Relaxed structures: I4/mmm TiGa3(001) on P-6m2 WC(10-11)

4 cells of TiGa3(001) on 5 of WC(10-11), with [010] along [10-1-2]; the film is strained by +1.0% and −3.2% in the plane and +1.0% along its normal. The learned potential PET-MAD placed the film on the substrate, for up to three pairs of terminations. DFT then relaxed up to 6 Å on each side of the interface, with the rest of the substrate held and the rest of the film rigid, and the same atoms of each slab alone.

The interface (35 C, 36 Ga, 12 Ti and 35 W atoms), relaxed in r2SCAN+rVV10:
118
Lattice="0 7.5774 0 -7.2623 3.7887 0 0 0 38.4" pbc="T T F"
C -2.908 2.945 6.883
C -0.003 2.945 6.883
C -4.36 6.734 6.883
C -1.455 6.734 6.883
C -5.812 10.522 6.883
W -1.45 1.397 7.169
W -5.808 5.185 7.169
W -2.903 5.185 7.169
W -7.26 8.974 7.169
W -4.355 8.974 7.169
C -0.001 0.858 8.725
C -4.358 4.646 8.725
C -1.453 4.646 8.725
C -5.81 8.435 8.725
C -2.905 8.435 8.725
W -2.906 3.023 9.018
W -0.001 3.023 9.018
W -4.358 6.812 9.018
W -1.453 6.812 9.018
W -5.81 10.601 9.018
C -4.359 2.513 10.621
C -1.454 2.513 10.621
C -5.811 6.301 10.621
C -2.906 6.301 10.621
C -0.001 6.301 10.621
W 0 0.901 10.925
W -4.357 4.69 10.925
W -1.452 4.69 10.925
W -5.81 8.479 10.925
W -2.905 8.479 10.925
C -5.81 4.182 12.504
C -2.905 4.182 12.504
C 0 4.182 12.504
C -4.357 7.971 12.504
C -1.452 7.97 12.504
W -4.357 2.566 12.817
W -1.452 2.566 12.817
W -5.81 6.355 12.817
W -2.905 6.355 12.817
W 0 6.355 12.817
C -2.904 2.062 14.391
C -7.261 5.85 14.391
C -1.452 5.847 14.388
C -4.357 5.851 14.391
C -5.809 9.636 14.388
W -5.81 4.233 14.689
W -2.906 4.237 14.694
W -7.261 8.025 14.696
W -4.355 8.026 14.694
W -1.45 8.022 14.689
C -4.363 3.727 16.25
C -2.897 7.516 16.249
C -7.261 11.299 16.248
C -1.449 3.735 16.275
C -5.811 7.523 16.277
W -2.888 2.116 16.594
W -7.261 5.904 16.592
W -4.371 5.905 16.595
W -1.458 5.893 16.587
W -5.802 9.682 16.587
C -1.398 1.633 18.2
C -5.861 5.424 18.201
C -2.974 5.409 18.202
C -7.261 9.162 18.207
C -4.286 9.197 18.203
W -4.365 3.761 18.392
W -1.495 3.803 18.443
W -5.761 7.593 18.445
W -2.892 7.55 18.391
W -7.259 11.326 18.383
Ti -0.001 2.054 20.049
Ti -0.003 5.497 20.396
Ti -3.574 5.636 20.366
Ti -3.699 9.412 20.371
Ga -5.586 3.772 20.668
Ga -1.673 7.562 20.669
Ga -1.877 3.711 20.969
Ga -5.398 7.501 20.976
Ga -1.801 1.785 22.706
Ga -5.469 5.57 22.705
Ga -1.829 5.683 22.712
Ga -5.443 9.475 22.718
Ga -3.655 3.733 22.774
Ga -0.006 3.749 22.8
Ga -3.614 7.525 22.772
Ga -0.005 7.494 22.805
Ti -5.44 3.741 24.872
Ti -1.807 3.723 24.888
Ti -5.463 7.511 24.889
Ti -1.835 7.532 24.869
Ga -0.005 1.827 24.998
Ga -3.631 5.626 25.013
Ga -0.006 5.636 24.993
Ga -3.643 9.416 25.011
Ga -1.822 1.845 27.111
Ga -3.636 3.739 27.111
Ga -0.005 3.739 27.111
Ga -5.453 5.634 27.111
Ga -1.822 5.634 27.111
Ga -3.636 7.528 27.111
Ga -0.005 7.528 27.111
Ga -5.453 9.423 27.111
Ti -0.004 1.839 29.226
Ti -3.635 5.628 29.226
Ti -0.004 5.628 29.226
Ti -3.635 9.416 29.226
Ga -5.449 3.734 29.365
Ga -1.818 3.734 29.365
Ga -5.449 7.523 29.365
Ga -1.818 7.523 29.365
Ga -1.822 1.847 31.487
Ga -3.635 3.742 31.533
Ga -0.004 3.742 31.533
Ga -5.453 5.635 31.487
Ga -1.822 5.635 31.487
Ga -3.635 7.531 31.533
Ga -0.004 7.531 31.533
Ga -5.453 9.424 31.487

The strained slab of I4/mmm TiGa3(001) alone (36 Ga and 12 Ti atoms), relaxed in r2SCAN+rVV10:
48
Lattice="0 7.5774 0 -7.2623 3.7887 0 0 0 25.6" pbc="T T F"
Ga -5.454 3.681 7.19
Ga -1.823 3.681 7.188
Ga -5.454 7.47 7.191
Ga -1.823 7.47 7.193
Ti -0.007 1.788 7.56
Ti -3.638 5.576 7.56
Ti -0.007 5.576 7.561
Ti -3.638 9.365 7.56
Ga -3.638 3.683 9.617
Ga -0.008 3.683 9.618
Ga -3.638 7.472 9.619
Ga -0.007 7.472 9.618
Ga -1.823 1.789 9.655
Ga -5.454 5.578 9.655
Ga -1.823 5.577 9.655
Ga -5.454 9.366 9.654
Ga -0.008 1.788 11.816
Ga -3.639 5.576 11.816
Ga -0.007 5.576 11.816
Ga -3.639 9.365 11.815
Ti -5.454 3.682 11.889
Ti -1.823 3.682 11.888
Ti -5.454 7.471 11.889
Ti -1.823 7.471 11.889
Ga -1.824 1.79 14.068
Ga -3.639 3.684 14.068
Ga -0.007 3.684 14.068
Ga -5.455 5.579 14.068
Ga -1.824 5.579 14.068
Ga -3.639 7.473 14.068
Ga -0.007 7.473 14.068
Ga -5.455 9.368 14.068
Ti -0.007 1.784 16.183
Ti -3.638 5.573 16.183
Ti -0.007 5.573 16.183
Ti -3.638 9.361 16.183
Ga -5.452 3.679 16.322
Ga -1.821 3.679 16.322
Ga -5.452 7.468 16.322
Ga -1.821 7.468 16.322
Ga -1.824 1.792 18.444
Ga -5.455 5.58 18.444
Ga -1.824 5.58 18.444
Ga -5.455 9.369 18.444
Ga -3.638 3.687 18.49
Ga -0.007 3.687 18.49
Ga -3.638 7.476 18.49
Ga -0.007 7.476 18.49

The interface (35 C, 36 Ga, 12 Ti and 35 W atoms), relaxed in r2SCAN+rVV10:
118
Lattice="0 7.5774 0 -7.2623 3.7887 0 0 0 38.4" pbc="T T F"
C -2.908 2.945 6.651
C -0.003 2.945 6.651
C -4.36 6.734 6.651
C -1.455 6.734 6.651
C -5.812 10.522 6.651
W -1.45 1.397 6.937
W -5.808 5.185 6.937
W -2.903 5.185 6.937
W -7.26 8.974 6.937
W -4.355 8.974 6.937
C -0.001 0.858 8.493
C -4.358 4.646 8.493
C -1.453 4.646 8.493
C -5.81 8.435 8.493
C -2.905 8.435 8.493
W -2.906 3.023 8.786
W -0.001 3.023 8.786
W -4.358 6.812 8.786
W -1.453 6.812 8.786
W -5.81 10.601 8.786
C -4.359 2.513 10.389
C -1.454 2.513 10.389
C -5.811 6.301 10.389
C -2.906 6.301 10.389
C -0.001 6.301 10.389
W 0 0.901 10.693
W -4.357 4.69 10.693
W -1.452 4.69 10.693
W -5.81 8.479 10.693
W -2.905 8.479 10.693
C -5.81 4.182 12.271
C -2.905 4.182 12.271
C 0 4.182 12.271
C -4.357 7.971 12.271
C -1.452 7.97 12.271
W -4.357 2.566 12.585
W -1.452 2.566 12.585
W -5.81 6.355 12.585
W -2.905 6.355 12.585
W 0 6.355 12.585
C -2.903 2.062 14.154
C -0.001 2.061 14.153
C -4.355 5.85 14.158
C -1.452 5.851 14.169
C -5.811 9.639 14.158
W -5.811 4.234 14.459
W -2.901 4.24 14.46
W -0.001 4.24 14.46
W -4.354 8.023 14.459
W -1.452 8.018 14.466
C -4.361 3.738 16.018
C -1.451 3.745 16.035
C -5.804 7.526 16.018
C -2.897 7.522 16.052
C -0.008 7.522 16.052
W -2.9 2.106 16.336
W -0.003 2.106 16.335
W -4.353 5.905 16.362
W -1.451 5.913 16.411
W -5.813 9.693 16.363
C -1.453 1.615 17.879
C -5.804 5.406 17.872
C -2.914 5.407 17.95
C -7.252 9.196 17.947
C -4.363 9.193 17.87
W -1.453 3.712 18.192
W -7.221 3.838 18.236
W -4.31 3.764 18.153
W -5.855 7.549 18.155
W -2.942 7.626 18.235
Ga -3.253 5.554 20.121
Ga -6.911 9.342 20.128
Ga -3.25 2.034 20.159
Ga -6.921 5.822 20.16
Ga -1.452 7.579 20.492
Ga -5.25 3.77 20.551
Ga -4.921 7.561 20.551
Ga -1.452 3.762 20.806
Ti -1.451 1.874 22.636
Ti -5.092 5.677 22.557
Ti -1.455 5.701 22.569
Ti -5.076 9.468 22.564
Ga -6.897 3.789 22.683
Ga -3.284 3.775 22.708
Ga -6.882 7.566 22.705
Ga -3.271 7.577 22.68
Ga -3.269 1.9 24.836
Ga -5.095 3.79 24.806
Ga -1.452 3.795 24.807
Ga -6.9 5.689 24.837
Ga -3.268 5.684 24.832
Ga -5.073 7.579 24.806
Ga -1.453 7.579 24.811
Ga -6.898 9.473 24.831
Ti -6.9 3.794 26.967
Ti -3.269 3.794 26.967
Ti -6.9 7.582 26.967
Ti -3.269 7.582 26.967
Ga -1.452 1.899 27.1
Ga -5.083 5.688 27.1
Ga -1.452 5.688 27.1
Ga -5.083 9.477 27.1
Ga -3.267 1.905 29.207
Ga -5.079 3.797 29.214
Ga -1.448 3.797 29.214
Ga -6.898 5.693 29.207
Ga -3.267 5.693 29.207
Ga -5.079 7.586 29.214
Ga -1.448 7.586 29.214
Ga -6.898 9.482 29.207
Ti -1.453 1.896 31.346
Ti -5.084 5.685 31.346
Ti -1.453 5.685 31.346
Ti -5.084 9.473 31.346
Ga -6.897 3.792 31.792
Ga -3.266 3.792 31.792
Ga -6.897 7.58 31.792
Ga -3.266 7.58 31.792

The strained slab of I4/mmm TiGa3(001) alone (36 Ga and 12 Ti atoms), relaxed in r2SCAN+rVV10:
48
Lattice="0 7.5774 0 -7.2623 3.7887 0 0 0 25.6" pbc="T T F"
Ga -3.274 1.854 7.127
Ga -5.089 3.749 7.141
Ga -1.458 3.748 7.141
Ga -6.905 5.643 7.127
Ga -3.274 5.643 7.127
Ga -5.089 7.537 7.141
Ga -1.458 7.537 7.141
Ga -6.905 9.431 7.127
Ti -1.458 1.853 9.32
Ga -6.905 3.748 9.306
Ga -3.274 3.748 9.306
Ti -5.089 5.642 9.32
Ti -1.458 5.642 9.32
Ga -6.905 7.537 9.306
Ga -3.274 7.537 9.306
Ti -5.089 9.431 9.32
Ga -3.274 1.853 11.514
Ga -5.089 3.747 11.491
Ga -1.458 3.747 11.491
Ga -6.905 5.642 11.514
Ga -3.274 5.642 11.514
Ga -5.089 7.536 11.491
Ga -1.458 7.536 11.491
Ga -6.905 9.43 11.514
Ti -6.906 3.746 13.656
Ti -3.275 3.746 13.656
Ti -6.906 7.535 13.656
Ti -3.275 7.535 13.656
Ga -1.458 1.852 13.789
Ga -5.089 5.64 13.789
Ga -1.458 5.64 13.789
Ga -5.089 9.429 13.789
Ga -3.272 1.857 15.896
Ga -5.084 3.749 15.903
Ga -1.453 3.749 15.903
Ga -6.903 5.646 15.896
Ga -3.272 5.646 15.896
Ga -5.084 7.538 15.903
Ga -1.453 7.538 15.903
Ga -6.903 9.434 15.896
Ti -1.458 1.849 18.034
Ti -5.089 5.637 18.034
Ti -1.458 5.637 18.034
Ti -5.089 9.426 18.034
Ga -6.903 3.744 18.481
Ga -3.271 3.744 18.481
Ga -6.903 7.533 18.481
Ga -3.271 7.533 18.481
